Relaxed structures from a DFT study of Na on Ta's site in Ta2O5 (C2/c)

They can include metastable forms and reference structures, such as a clean host or a free molecule. Learned potentials proposed many of the starting structures, and made any amorphous part.

A periodic cell (NaO50Ta19, charge +2), relaxed in HSE06:
70
Lattice="6.4114 -7.3006 0.0282 -7.7548 -2.4335 5.341 -5.068 -7.3006 -5.3974" pbc="T T T"
Ta -0.877 -13.606 -4.07
Ta -3.488 -10.842 -4.07
O -5.573 -6.832 -4.052
Na -3.455 -6.382 -4.005
O -1.708 -10.125 -3.4
O -1.845 -15.03 -3.288
O 1.417 -12.043 -3.332
O -4.205 -9.394 -2.943
O -0.893 -12.48 -2.567
O -7.151 -10.024 -2.579
O -0.803 -7.591 -2.567
O -3.283 -11.739 -2.087
O 3.146 -9.477 -2.026
O -3.267 -6.961 -1.803
Ta -1.493 -6.125 -1.486
Ta -1.342 -10.946 -1.442
O 0.459 -10.326 -1.4
Ta -7.828 -8.568 -1.448
O -6.079 -7.85 -1.363
Ta -4.13 -13.148 -1.291
O -6.017 -12.845 -1.326
Ta -4.27 -8.501 -1.325
O 0.341 -5.43 -1.325
Ta 2.1 -6.03 -1.23
Ta 2.241 -10.784 -0.916
O -8.735 -11.992 -0.772
O -2.412 -9.418 -0.724
O 4.006 -6.908 -0.667
O -2.644 -14.358 -0.646
O -2.427 -4.471 -0.637
O 1.413 -2.808 -0.32
O -4.892 -10.042 -0.179
O -4.909 -5.182 -0.249
O 1.523 -7.516 -0.028
O -1.52 -11.95 0.061
O -7.79 -9.475 0.126
O -1.43 -2.108 0.102
O -1.413 -7.007 0.187
O -7.572 -14.289 0.288
O -10.18 -10.371 0.428
O 2.561 -5.123 0.61
O -4.027 -12.612 0.655
O -3.957 -7.693 0.684
O -3.972 -2.731 0.713
O -6.447 -13.957 0.913
Ta -8.507 -10.961 1.186
Ta -2.122 -8.496 1.17
O -6.79 -6.816 1.239
Ta -1.873 -3.594 1.2
O -6.7 -11.656 1.282
O -0.356 -9.28 1.284
Ta -5.053 -6.154 1.322
Ta -8.588 -6.124 1.282
Ta -4.973 -10.899 1.433
O -0.193 -4.34 1.384
Ta 1.306 -8.447 1.55
O -2.948 -5.205 1.908
O -3.123 -10.098 2.009
O -9.494 -7.537 2.13
O -5.473 -4.654 2.435
O -5.64 -9.489 2.562
O 0.714 -7.051 2.68
O -2.088 -7.695 2.848
O -8.466 -5.057 2.766
O -4.559 -6.979 3.28
O -4.617 -2.131 3.318
Ta -2.739 -6 3.586
Ta -2.689 -10.84 3.863
O -0.926 -10.222 4.011
Ta -5.58 -3.688 4.057

A periodic cell (NaO50Ta19, charge +1, net moment 1 μB), relaxed in HSE06:
70
Lattice="6.4114 -7.3006 0.0282 -7.7548 -2.4335 5.341 -5.068 -7.3006 -5.3974" pbc="T T T"
Ta -0.782 -13.586 -4.102
Ta -3.491 -10.851 -4.073
O -5.607 -6.995 -4.058
Na -3.548 -6.388 -3.938
O 1.601 -11.85 -3.359
O -1.726 -10.117 -3.397
O -1.862 -14.979 -3.296
O -4.213 -9.409 -2.921
O -7.155 -9.995 -2.604
O -0.797 -7.591 -2.579
O -0.848 -12.482 -2.541
O -3.287 -11.756 -2.084
O 3.14 -9.471 -2.031
O -3.27 -6.972 -1.801
Ta -1.322 -10.986 -1.464
Ta -7.821 -8.538 -1.47
Ta -1.506 -6.131 -1.496
O -6.028 -12.787 -1.358
O 0.444 -10.292 -1.364
Ta -4.146 -13.144 -1.275
Ta -4.262 -8.525 -1.308
O -6.073 -7.851 -1.336
O 0.328 -5.427 -1.321
Ta 2.088 -6.024 -1.217
Ta 2.224 -10.789 -0.936
O -8.776 -11.972 -0.776
O -2.424 -9.426 -0.71
O 3.981 -6.929 -0.668
O -2.641 -14.344 -0.647
O -2.447 -4.495 -0.64
O 1.395 -2.788 -0.305
O -4.905 -10.047 -0.169
O -4.918 -5.177 -0.24
O 1.498 -7.514 -0.032
O -1.503 -11.946 0.071
O -7.806 -9.475 0.095
O -1.454 -2.164 0.07
O -7.543 -14.313 0.228
O -1.414 -7.017 0.174
O -10.199 -10.335 0.444
O 2.535 -5.115 0.604
O -6.22 -14.101 0.747
O -4.01 -12.588 0.654
O -3.957 -7.687 0.696
O -3.985 -2.733 0.693
Ta -8.515 -10.959 1.171
Ta -2.116 -8.515 1.159
Ta -1.903 -3.63 1.209
O -6.71 -11.649 1.281
O -0.347 -9.265 1.307
O -6.781 -6.802 1.252
Ta -8.583 -6.12 1.279
Ta -5.035 -6.142 1.34
O -0.208 -4.338 1.39
Ta -4.992 -10.901 1.451
Ta 1.325 -8.425 1.559
O -2.969 -5.214 1.947
O -3.125 -10.094 2.017
O -9.492 -7.543 2.117
O -5.49 -4.649 2.451
O -5.65 -9.481 2.566
O 0.689 -7.061 2.707
O -2.098 -7.679 2.828
O -8.471 -5.055 2.764
O -4.577 -6.981 3.295
O -4.61 -2.129 3.31
Ta -2.739 -6.037 3.658
Ta -2.692 -10.845 3.88
O -0.93 -10.221 4.019
Ta -5.573 -3.671 4.071

A periodic cell (NaO50Ta19), relaxed in HSE06:
70
Lattice="6.4114 -7.3006 0.0282 -7.7548 -2.4335 5.341 -5.068 -7.3006 -5.3974" pbc="T T T"
O 0.932 -14.205 -4.463
Ta -0.889 -13.328 -4.138
Ta -3.65 -10.844 -4.006
Na -3.45 -6.079 -3.926
O -1.748 -10.076 -3.388
O -1.776 -14.895 -3.336
O -4.233 -9.382 -2.885
O 2.017 -11.769 -2.827
O -0.746 -12.419 -2.563
O -7.171 -9.973 -2.551
O -0.762 -7.544 -2.528
O -3.27 -11.75 -2.102
O 3.149 -9.378 -1.995
O -3.23 -6.951 -1.818
Ta -1.338 -10.854 -1.456
Ta -7.81 -8.495 -1.452
O -6.055 -7.755 -1.415
Ta -1.472 -6.059 -1.417
Ta -4.096 -13.189 -1.312
Ta 2.131 -11.022 -1.278
O 0.369 -10.17 -1.269
Ta -4.263 -8.424 -1.283
Ta 2.089 -6.057 -1.273
O 0.346 -5.38 -1.26
O -5.968 -12.845 -1.248
O -8.782 -11.85 -0.807
O -2.426 -9.375 -0.702
O 3.909 -6.938 -0.694
O -2.585 -14.311 -0.599
O -2.457 -4.492 -0.641
O -6.208 -16.263 -0.323
O -4.929 -10.005 -0.202
O 1.418 -2.722 -0.229
O 1.472 -7.535 -0.07
O -4.947 -5.156 -0.142
O -1.49 -11.907 0.028
O -7.879 -14.308 0.114
O -7.787 -9.422 0.11
O -1.483 -2.159 0.111
O -1.419 -7.01 0.194
O -10.195 -10.248 0.537
O -3.98 -12.562 0.674
O -3.961 -7.662 0.691
O 2.461 -5.178 0.702
O -3.935 -2.735 0.775
O -6.729 -11.638 1.25
Ta -8.537 -10.908 1.247
Ta -2.101 -8.531 1.21
O -6.725 -6.743 1.313
Ta -8.5 -6.046 1.299
Ta -2.139 -3.644 1.272
Ta -4.998 -10.933 1.359
O -0.333 -9.234 1.381
Ta -4.952 -6.091 1.435
O -0.328 -4.282 1.385
Ta 1.437 -8.53 1.462
O -3.151 -10.051 1.976
O -3.065 -5.218 2.01
O -9.334 -7.476 2.158
O -5.671 -9.484 2.523
O -5.569 -4.579 2.523
O 0.805 -7.069 2.692
O -2.105 -7.605 2.816
O -8.378 -4.928 2.775
O -4.61 -6.971 3.353
O -4.597 -2.067 3.378
Ta -2.958 -10.968 3.915
Ta -2.696 -6.136 3.912
Ta -5.426 -3.675 4.14
O -1.01 -10.103 4.231

A periodic cell (NaO50Ta19, charge -1, net moment 1 μB), relaxed in HSE06:
70
Lattice="6.4114 -7.3006 0.0282 -7.7548 -2.4335 5.341 -5.068 -7.3006 -5.3974" pbc="T T T"
O 0.958 -13.9 -4.379
Ta -0.979 -13.291 -4.116
Ta -3.661 -10.83 -3.989
Na -3.368 -6.158 -3.817
O -1.765 -10.091 -3.377
O -1.771 -14.906 -3.343
O -4.251 -9.369 -2.874
O 2.062 -11.759 -2.84
O -7.164 -9.982 -2.564
O -0.792 -7.583 -2.564
O -0.784 -12.422 -2.529
O -3.3 -11.754 -2.08
O 3.172 -9.36 -2.007
O -3.228 -6.976 -1.767
Ta -7.821 -8.526 -1.465
Ta -1.339 -10.848 -1.425
O -6.062 -7.779 -1.398
Ta -1.447 -6.095 -1.424
Ta -4.132 -13.21 -1.319
Ta 2.183 -10.977 -1.308
O 0.382 -10.189 -1.274
Ta 2.114 -6.079 -1.294
O 0.362 -5.412 -1.275
O -5.993 -12.866 -1.24
Ta -4.272 -8.448 -1.241
O -8.769 -11.829 -0.814
O -2.425 -9.382 -0.694
O 3.936 -6.928 -0.678
O -2.423 -4.495 -0.663
O -2.595 -14.331 -0.633
O -4.905 -10.027 -0.161
O -4.911 -5.138 -0.158
O 1.457 -2.75 -0.222
O 1.489 -7.556 -0.093
O -6.155 -15.759 -0.031
O -1.488 -11.914 0.046
O -7.797 -9.429 0.109
O -1.443 -2.135 0.116
O -8.038 -14.222 0.154
O -1.394 -7.021 0.198
O -10.216 -10.273 0.495
O -3.988 -12.605 0.657
O -3.947 -7.673 0.707
O 2.385 -5.197 0.722
O -3.919 -2.737 0.759
Ta -8.555 -10.948 1.191
Ta -2.106 -8.513 1.248
Ta -2.131 -3.644 1.244
O -6.727 -11.646 1.256
O -0.324 -9.236 1.349
O -6.708 -6.759 1.282
Ta -8.508 -6.111 1.266
Ta -4.98 -10.989 1.401
Ta 1.432 -8.541 1.447
Ta -4.949 -6.065 1.413
O -0.331 -4.291 1.387
O -3.132 -10.063 1.983
O -3.047 -5.217 1.99
O -9.302 -7.562 2.131
O -5.667 -9.492 2.508
O -5.54 -4.605 2.513
O 0.804 -7.068 2.657
O -2.115 -7.6 2.83
O -8.503 -5.058 2.752
O -4.612 -6.98 3.345
O -4.598 -2.07 3.353
Ta -2.798 -10.908 3.916
O -0.976 -10.316 3.943
Ta -2.76 -6.092 3.943
Ta -5.597 -3.606 4.099

A periodic cell (NaO50Ta19, charge -2), relaxed in HSE06:
70
Lattice="6.4114 -7.3006 0.0282 -7.7548 -2.4335 5.341 -5.068 -7.3006 -5.3974" pbc="T T T"
Ta -0.739 -13.457 -4.17
O -5.692 -7.098 -4.135
Ta -3.606 -10.968 -3.947
Na -3.74 -6.352 -3.949
O -1.731 -10.064 -3.392
O -1.862 -14.945 -3.34
O 2.894 -11.758 -2.8
O -4.26 -9.453 -2.831
O -0.841 -7.437 -2.676
O -7.188 -9.959 -2.591
O -0.692 -12.478 -2.543
O -3.171 -11.779 -2.082
O 3.138 -9.307 -1.949
O -3.27 -7.005 -1.784
Ta -1.441 -10.996 -1.566
O 0.456 -10.369 -1.488
Ta -7.846 -8.455 -1.486
O -6.124 -12.608 -1.408
Ta -1.551 -6.143 -1.37
O 0.263 -5.395 -1.383
Ta -4.288 -8.52 -1.255
O -6.072 -7.809 -1.345
Ta -4.425 -13.504 -1.154
Ta 2.027 -6.031 -1.239
Ta 2.217 -10.888 -1.126
O -8.817 -11.874 -0.782
O -2.411 -9.41 -0.688
O 3.894 -6.945 -0.694
O -2.461 -14.262 -0.617
O -2.418 -4.55 -0.556
O -5.076 -14.891 -0.368
O -4.926 -5.166 -0.181
O -4.936 -9.997 -0.112
O 1.434 -7.582 -0.149
O 1.45 -2.726 -0.138
O -7.797 -9.459 0.048
O -7.861 -14.345 0.103
O -1.413 -11.822 0.14
O -1.461 -2.216 0.111
O -1.398 -7.051 0.191
O -10.221 -10.249 0.473
O -3.959 -12.467 0.629
O 2.368 -5.195 0.63
O -3.944 -2.779 0.614
O -3.957 -7.67 0.721
Ta -8.558 -10.915 1.134
Ta -2.131 -8.591 1.246
Ta -8.525 -5.915 1.167
O -6.735 -11.662 1.289
O -0.34 -9.248 1.348
O -6.805 -6.758 1.312
Ta -2.083 -3.695 1.298
Ta -4.995 -6.103 1.417
O -0.317 -4.348 1.386
Ta -5.018 -10.938 1.46
Ta 1.388 -8.427 1.495
O -3.129 -10.076 2.025
O -3.122 -5.222 1.984
O -9.913 -7.305 2.24
O -5.675 -9.447 2.524
O 0.75 -6.965 2.487
O -5.59 -4.63 2.516
O -2.131 -7.595 2.793
O -8.531 -5.043 2.768
O -4.659 -6.978 3.329
O -4.629 -2.093 3.312
Ta -2.767 -6.105 3.927
Ta -2.788 -10.888 3.996
O -0.994 -10.251 4.005
Ta -5.639 -3.627 4.119

A periodic cell (NaO50Ta19, charge -3, net moment 1 μB), relaxed in HSE06:
70
Lattice="6.4114 -7.3006 0.0282 -7.7548 -2.4335 5.341 -5.068 -7.3006 -5.3974" pbc="T T T"
Ta -0.707 -13.457 -4.134
Ta -3.622 -10.95 -3.972
O -5.629 -7.037 -4.049
Na -3.637 -6.224 -3.907
O -1.772 -10.089 -3.402
O -1.855 -14.932 -3.335
O 2.043 -11.757 -2.838
O -4.267 -9.452 -2.831
O -7.179 -9.961 -2.609
O -0.789 -7.579 -2.575
O -0.762 -12.431 -2.54
O -3.276 -11.79 -2.064
O 3.152 -9.36 -1.995
O -3.253 -6.994 -1.807
Ta -1.392 -10.966 -1.467
Ta -7.855 -8.476 -1.463
Ta -1.521 -6.085 -1.484
O -6.085 -12.601 -1.406
Ta -4.314 -13.293 -1.282
Ta 2.127 -10.956 -1.312
O 0.332 -10.208 -1.305
Ta -4.28 -8.494 -1.266
O -6.075 -7.821 -1.328
O 0.32 -5.416 -1.311
Ta 2.08 -6.037 -1.225
O -8.817 -11.886 -0.778
O -2.452 -14.247 -0.676
O -2.445 -9.397 -0.683
O 3.929 -6.954 -0.671
O -2.465 -4.514 -0.678
O -5.07 -14.878 -0.413
O -4.952 -5.131 -0.15
O 1.427 -2.726 -0.162
O -4.925 -10.005 -0.12
O 1.459 -7.566 -0.098
O -7.838 -14.353 0.093
O -1.475 -11.885 0.106
O -7.823 -9.462 0.077
O -1.417 -7.022 0.149
O -1.467 -2.193 0.076
O -10.225 -10.258 0.512
O -4.001 -12.562 0.65
O -3.962 -7.649 0.71
O 2.378 -5.182 0.654
O -3.946 -2.749 0.739
Ta -8.567 -10.953 1.189
Ta -2.099 -8.514 1.201
Ta -8.539 -6.113 1.234
Ta -2.128 -3.651 1.247
O -6.732 -11.643 1.27
O -6.738 -6.754 1.319
Ta -4.994 -10.953 1.445
O -0.33 -9.216 1.371
Ta -4.964 -6.067 1.416
O -0.34 -4.318 1.353
Ta 1.461 -8.537 1.453
O -3.126 -10.053 2.003
O -3.096 -5.214 1.974
O -9.376 -7.568 2.082
O -5.576 -4.611 2.547
O -5.657 -9.481 2.556
O 0.76 -7.04 2.614
O -8.517 -5.052 2.743
O -2.119 -7.57 2.788
O -4.623 -6.973 3.353
O -4.619 -2.085 3.365
Ta -2.778 -10.901 3.923
Ta -2.757 -6.102 3.933
O -0.992 -10.235 4.021
Ta -5.634 -3.616 4.144

A periodic cell (NaO50Ta19, charge -4), relaxed in HSE06:
70
Lattice="6.4114 -7.3006 0.0282 -7.7548 -2.4335 5.341 -5.068 -7.3006 -5.3974" pbc="T T T"
Ta -0.693 -13.455 -4.138
O -5.604 -7.027 -4.056
Ta -3.633 -11.005 -3.929
Na -3.635 -6.169 -3.923
O -1.765 -10.082 -3.407
O -1.818 -14.946 -3.342
O 2.04 -11.751 -2.802
O -4.271 -9.445 -2.834
O -7.166 -9.977 -2.596
O -0.786 -7.573 -2.569
O -0.741 -12.448 -2.541
O -3.25 -11.772 -2.076
O 3.146 -9.351 -1.993
O -3.254 -6.984 -1.822
Ta -1.45 -11.006 -1.477
Ta -7.849 -8.492 -1.469
Ta -1.529 -6.068 -1.481
O -6.1 -12.615 -1.402
Ta 2.082 -10.923 -1.287
O 0.295 -10.214 -1.323
Ta -4.279 -8.488 -1.277
O -6.075 -7.819 -1.33
O 0.319 -5.423 -1.312
Ta -4.387 -13.514 -1.195
Ta 2.082 -6.052 -1.23
O -8.814 -11.873 -0.771
O -2.431 -14.257 -0.668
O -2.455 -9.394 -0.681
O 3.942 -6.951 -0.677
O -2.469 -4.51 -0.677
O -5.042 -14.923 -0.429
O 1.478 -7.603 -0.15
O -4.933 -9.989 -0.126
O -4.955 -5.114 -0.127
O 1.449 -2.716 -0.115
O -7.847 -14.349 0.093
O -1.449 -11.882 0.125
O -7.816 -9.465 0.078
O -1.422 -7.019 0.142
O -1.462 -2.182 0.081
O -10.219 -10.233 0.525
O 2.383 -5.197 0.641
O -3.963 -12.521 0.663
O -3.964 -7.637 0.708
O -3.935 -2.739 0.743
Ta -8.565 -10.955 1.204
Ta -2.102 -8.512 1.199
Ta -8.546 -6.1 1.234
Ta -2.157 -3.642 1.241
O -6.726 -11.635 1.272
O -6.742 -6.752 1.321
O -0.36 -4.308 1.332
Ta -4.982 -10.96 1.423
O -0.335 -9.209 1.368
Ta -4.974 -6.066 1.433
Ta 1.439 -8.479 1.468
O -3.122 -10.052 1.996
O -3.101 -5.211 1.982
O -9.379 -7.564 2.076
O -5.64 -9.468 2.538
O 0.805 -6.957 2.47
O -5.58 -4.616 2.571
O -2.129 -7.568 2.782
O -8.517 -5.063 2.756
O -4.63 -6.977 3.347
O -4.616 -2.085 3.355
Ta -2.784 -10.908 3.923
Ta -2.753 -6.087 3.936
O -1 -10.252 4.012
Ta -5.642 -3.621 4.171

A periodic cell (NaO50Ta19, charge -3, net moment 1 μB), relaxed in HSE06:
70
Lattice="6.4114 -7.3006 0.0282 -7.7548 -2.4335 5.341 -5.068 -7.3006 -5.3974" pbc="T T T"
Ta -0.702 -13.468 -4.125
Ta -3.62 -10.955 -3.98
O -5.612 -7.028 -4.042
Na -3.636 -6.198 -3.879
O -1.773 -10.086 -3.403
O -1.831 -14.949 -3.334
O 2.03 -11.746 -2.818
O -4.264 -9.447 -2.831
O -7.185 -9.991 -2.579
O -0.793 -7.576 -2.57
O -0.768 -12.431 -2.539
O -3.272 -11.773 -2.051
O 3.154 -9.352 -1.991
O -3.255 -6.987 -1.801
Ta -1.391 -10.962 -1.464
Ta -7.841 -8.507 -1.475
Ta -1.519 -6.082 -1.475
O -6.062 -12.724 -1.352
Ta -4.272 -13.328 -1.331
Ta 2.12 -10.938 -1.298
O 0.327 -10.194 -1.3
Ta -4.279 -8.49 -1.269
O -6.084 -7.813 -1.33
O 0.32 -5.418 -1.304
Ta 2.076 -6.057 -1.226
O -8.808 -11.88 -0.773
O -2.537 -14.291 -0.674
O -2.452 -9.397 -0.678
O 3.935 -6.95 -0.663
O -2.464 -4.509 -0.669
O -4.977 -14.897 -0.395
O 1.43 -2.718 -0.157
O -4.941 -9.993 -0.128
O 1.474 -7.599 -0.142
O -4.951 -5.118 -0.138
O -7.831 -14.366 0.099
O -1.452 -11.904 0.094
O -7.826 -9.458 0.083
O -1.466 -2.185 0.09
O -1.42 -7.018 0.154
O -10.226 -10.244 0.511
O -3.952 -12.497 0.656
O -3.965 -7.644 0.715
O 2.381 -5.182 0.653
O -3.936 -2.743 0.749
Ta -8.567 -10.951 1.196
Ta -2.108 -8.512 1.209
Ta -8.569 -6.094 1.25
Ta -2.144 -3.661 1.244
O -6.733 -11.633 1.272
O -6.754 -6.744 1.304
Ta -4.984 -10.96 1.426
O -0.333 -9.21 1.372
Ta -4.984 -6.069 1.418
O -0.346 -4.305 1.366
Ta 1.446 -8.516 1.451
O -3.124 -10.05 2.005
O -3.091 -5.217 1.981
O -9.386 -7.562 2.09
O -5.642 -9.465 2.545
O 0.806 -6.937 2.468
O -5.573 -4.616 2.561
O -2.116 -7.581 2.798
O -8.51 -5.058 2.761
O -4.639 -2.071 3.349
O -4.619 -6.973 3.358
Ta -2.789 -10.901 3.934
Ta -2.794 -6.122 3.941
O -1.001 -10.239 4.018
Ta -5.643 -3.596 4.146

A periodic cell (NaO50Ta19, charge +4, net moment 2 μB), relaxed in DD-RSH-CAM:
70
Lattice="6.4114 -7.3006 0.0282 -7.7548 -2.4335 5.341 -5.068 -7.3006 -5.3974" pbc="T T T"
Ta -0.948 -13.278 -4.105
Ta -3.607 -10.739 -3.92
O -5.337 -6.691 -3.664
O -1.902 -14.877 -3.299
O -1.764 -10.087 -3.323
O 1.968 -12.215 -2.796
O -4.22 -9.324 -2.788
O -7.207 -9.955 -2.604
O -4.77 -6.175 -2.637
O -0.795 -12.411 -2.523
O -1.011 -7.514 -2.521
O -3.267 -11.747 -2.059
O 3.094 -9.554 -2.002
O -4.916 -14.92 -1.56
Ta -7.903 -8.536 -1.459
Ta -1.369 -10.893 -1.406
Ta -1.213 -5.948 -1.411
O -6.008 -12.703 -1.289
O 0.424 -10.319 -1.258
O -6.117 -7.942 -1.254
Ta 2.241 -6.093 -1.193
O 0.483 -5.333 -1.187
Ta -4.174 -12.995 -1.051
Ta 2.162 -11.024 -1.035
Ta -4.487 -8.872 -0.982
O -8.829 -11.929 -0.726
O -2.497 -9.444 -0.66
O -2.655 -14.303 -0.571
O 3.96 -6.985 -0.585
O -2.422 -4.557 -0.634
O -5.02 -10.377 -0.154
O -4.898 -5.26 -0.171
O 1.418 -2.78 -0.207
O 1.484 -7.527 -0.011
O -7.75 -14.45 0.087
O -1.58 -11.949 0.064
O -7.882 -9.463 0.117
O -1.555 -7.049 0.055
O -1.501 -2.203 0.103
O -10.278 -10.281 0.506
O -4.008 -7.755 0.587
O -3.978 -2.851 0.649
Na -10.994 -8.268 0.743
O 2.503 -5.143 0.744
O -4.063 -12.643 0.797
Ta -8.626 -10.888 1.233
Ta -2.117 -8.512 1.216
Ta -8.434 -6.136 1.303
Ta -1.996 -3.691 1.288
O -6.807 -11.652 1.425
O -0.318 -9.152 1.359
Ta 1.492 -8.645 1.419
O -6.683 -6.783 1.365
Ta -4.916 -6.089 1.505
O -0.254 -4.312 1.464
Ta -5.094 -11.047 1.687
O -3.062 -5.213 2.012
O -3.183 -10.063 2.077
O -9.373 -7.529 2.182
O -5.566 -4.618 2.488
O -5.705 -9.488 2.595
O -2.139 -7.534 2.752
O 0.679 -7.104 2.775
O -8.457 -5.046 2.777
O -4.568 -7.012 3.346
O -4.615 -2.132 3.312
Ta -2.675 -10.927 3.925
Ta -2.717 -6.09 3.965
Ta -5.597 -3.698 4.138
O -7.374 -2.943 4.106

A periodic cell (NaO50Ta19, charge +3, net moment 1 μB), relaxed in DD-RSH-CAM:
70
Lattice="6.4114 -7.3006 0.0282 -7.7548 -2.4335 5.341 -5.068 -7.3006 -5.3974" pbc="T T T"
Ta -1.135 -13.426 -4.128
Ta -3.574 -10.717 -3.998
O -5.524 -7.156 -3.982
Na -3.309 -6.296 -4.019
O -1.734 -10.112 -3.391
O -1.832 -14.953 -3.306
O 1.54 -12.155 -3.236
O -4.239 -9.317 -2.932
O -0.862 -12.46 -2.618
O -7.196 -9.985 -2.624
O -0.841 -7.574 -2.608
O -3.281 -11.731 -2.111
O 3.15 -9.482 -2.042
O -3.283 -6.943 -1.817
Ta -7.85 -8.569 -1.469
Ta -1.5 -6.128 -1.489
Ta -1.362 -10.899 -1.442
O 0.438 -10.331 -1.396
O -6.08 -7.831 -1.436
Ta -4.121 -13.15 -1.309
O -6.004 -12.888 -1.283
Ta -4.287 -8.451 -1.254
Ta 2.072 -6.061 -1.303
O 0.334 -5.452 -1.343
Ta 2.218 -10.8 -0.956
O -8.735 -12.039 -0.727
O -2.415 -9.409 -0.721
O -2.647 -14.352 -0.649
O 4.031 -6.902 -0.636
O -2.446 -4.477 -0.627
O 1.418 -2.789 -0.293
O -4.886 -10.021 -0.179
O -4.894 -5.166 -0.208
O -1.519 -11.956 0.009
O 1.559 -7.49 -0.022
O -7.8 -9.48 0.083
O -1.446 -2.109 0.094
O -1.431 -7.013 0.169
O -7.397 -14.652 0.257
O -10.169 -10.354 0.41
O -4.001 -12.591 0.634
O 2.488 -5.115 0.647
O -3.958 -7.678 0.668
O -3.985 -2.723 0.664
O -6.372 -14.064 0.996
Ta -8.495 -10.973 1.17
Ta -2.122 -8.489 1.177
O -6.76 -6.776 1.246
Ta -1.92 -3.604 1.189
O -6.697 -11.626 1.272
O -0.353 -9.25 1.283
Ta -8.56 -6.109 1.263
Ta -4.964 -10.935 1.4
Ta -5.029 -6.117 1.365
O -0.226 -4.294 1.404
Ta 1.309 -8.453 1.531
O -3.14 -10.074 2.014
O -2.943 -5.222 1.987
O -9.452 -7.494 2.145
O -5.65 -9.513 2.539
O -5.46 -4.638 2.465
O 0.748 -7.038 2.661
O -8.453 -5.019 2.728
O -2.093 -7.69 2.828
O -4.565 -7.005 3.305
O -4.621 -2.112 3.296
Ta -2.719 -6.042 3.657
Ta -2.717 -10.866 3.843
O -0.953 -10.24 4.067
Ta -5.6 -3.68 4.076

A periodic cell (NaO50Ta19, charge +2), relaxed in DD-RSH-CAM:
70
Lattice="6.4114 -7.3006 0.0282 -7.7548 -2.4335 5.341 -5.068 -7.3006 -5.3974" pbc="T T T"
Ta -1.007 -13.453 -4.09
Ta -3.545 -10.771 -4.013
Na -3.305 -6.333 -4.023
O 0.937 -13.733 -3.706
O 1.39 -12.42 -3.518
O -1.743 -10.1 -3.382
O -1.798 -14.964 -3.313
O -4.237 -9.358 -2.924
O -0.991 -12.441 -2.569
O -7.179 -9.994 -2.613
O -0.814 -7.58 -2.612
O -3.328 -11.726 -2.076
O 3.147 -9.51 -2.035
O -3.254 -6.972 -1.811
Ta -7.839 -8.564 -1.454
Ta -1.488 -6.138 -1.482
O -6.013 -12.812 -1.369
Ta -1.359 -10.908 -1.424
O 0.45 -10.354 -1.395
O -6.082 -7.869 -1.359
Ta -4.145 -13.144 -1.281
Ta -4.279 -8.473 -1.283
Ta 2.101 -6.06 -1.26
O 0.353 -5.468 -1.325
Ta 2.227 -10.801 -0.921
O -8.769 -11.97 -0.79
O -2.428 -9.414 -0.716
O -2.633 -14.351 -0.641
O 4.029 -6.944 -0.616
O -2.443 -4.495 -0.628
O 1.423 -2.793 -0.284
O -4.895 -5.178 -0.22
O -4.884 -10.027 -0.149
O -1.51 -11.942 0.047
O 1.547 -7.495 -0.005
O -7.801 -9.493 0.092
O -1.451 -2.151 0.092
O -7.633 -14.306 0.16
O -1.425 -7.027 0.168
O -10.162 -10.372 0.417
O -6.302 -14.341 0.58
O -3.999 -12.596 0.645
O 2.551 -5.106 0.626
O -3.951 -7.68 0.682
O -3.984 -2.729 0.691
Ta -8.488 -10.99 1.175
Ta -2.132 -8.498 1.195
Ta -1.912 -3.632 1.215
O -6.693 -11.671 1.268
O -0.347 -9.24 1.288
O -6.756 -6.782 1.258
Ta -8.552 -6.119 1.27
Ta -4.972 -10.943 1.421
Ta -5.017 -6.123 1.362
O -0.212 -4.322 1.386
Ta 1.315 -8.438 1.554
O -3.131 -10.085 2.027
O -2.976 -5.216 1.952
O -9.446 -7.508 2.152
O -5.481 -4.647 2.462
O -5.628 -9.53 2.577
O 0.752 -7.047 2.685
O -8.456 -5.036 2.737
O -2.085 -7.669 2.823
O -4.562 -6.999 3.3
O -4.611 -2.116 3.303
Ta -2.737 -6.026 3.68
Ta -2.708 -10.876 3.874
O -0.949 -10.253 4.06
Ta -5.587 -3.68 4.078

A periodic cell (NaO50Ta19, charge +1, net moment 1 μB), relaxed in DD-RSH-CAM:
70
Lattice="6.4114 -7.3006 0.0282 -7.7548 -2.4335 5.341 -5.068 -7.3006 -5.3974" pbc="T T T"
Ta -0.798 -13.578 -4.106
Ta -3.483 -10.842 -4.064
O -5.634 -6.981 -4.05
Na -3.563 -6.432 -3.917
O 1.589 -11.833 -3.427
O -1.729 -10.102 -3.392
O -1.863 -14.965 -3.278
O -4.199 -9.419 -2.896
O -0.853 -12.464 -2.558
O -7.163 -9.978 -2.625
O -0.818 -7.574 -2.611
O -3.285 -11.763 -2.092
O 3.125 -9.487 -2.031
O -3.262 -6.99 -1.786
Ta -1.321 -10.989 -1.469
Ta -7.815 -8.536 -1.479
Ta -1.508 -6.139 -1.5
O -6.019 -12.788 -1.367
O 0.452 -10.325 -1.357
Ta -4.144 -13.138 -1.275
Ta -4.255 -8.538 -1.29
O -6.066 -7.876 -1.335
O 0.333 -5.459 -1.322
Ta 2.093 -6.03 -1.21
Ta 2.227 -10.785 -0.907
O -8.777 -11.975 -0.778
O -2.42 -9.431 -0.694
O 3.977 -6.938 -0.663
O -2.635 -14.336 -0.643
O -2.454 -4.495 -0.63
O 1.411 -2.768 -0.283
O -4.901 -5.164 -0.201
O -4.888 -10.042 -0.137
O -1.52 -11.953 0.049
O 1.511 -7.493 -0.005
O -7.812 -9.49 0.068
O -1.466 -2.169 0.061
O -7.551 -14.305 0.214
O -1.427 -7.023 0.165
O -10.186 -10.333 0.422
O -4.013 -12.594 0.649
O 2.541 -5.095 0.592
O -6.238 -14.191 0.668
O -3.955 -7.681 0.697
O -3.985 -2.714 0.702
Ta -8.513 -10.958 1.154
Ta -2.119 -8.508 1.162
Ta -1.892 -3.626 1.21
O -6.711 -11.638 1.274
O -0.345 -9.232 1.315
O -6.782 -6.783 1.254
Ta -8.594 -6.124 1.27
Ta -5.04 -6.149 1.359
O -0.2 -4.315 1.382
Ta -4.996 -10.909 1.467
Ta 1.327 -8.413 1.572
O -3.129 -10.085 2.035
O -2.952 -5.201 1.966
O -9.486 -7.531 2.132
O -5.476 -4.659 2.466
O -5.634 -9.495 2.585
O 0.703 -7.053 2.715
O -8.499 -5.048 2.74
O -2.106 -7.659 2.816
O -4.572 -6.982 3.296
O -4.614 -2.125 3.306
Ta -2.73 -6.029 3.662
Ta -2.695 -10.854 3.876
O -0.936 -10.251 4.002
Ta -5.57 -3.671 4.068
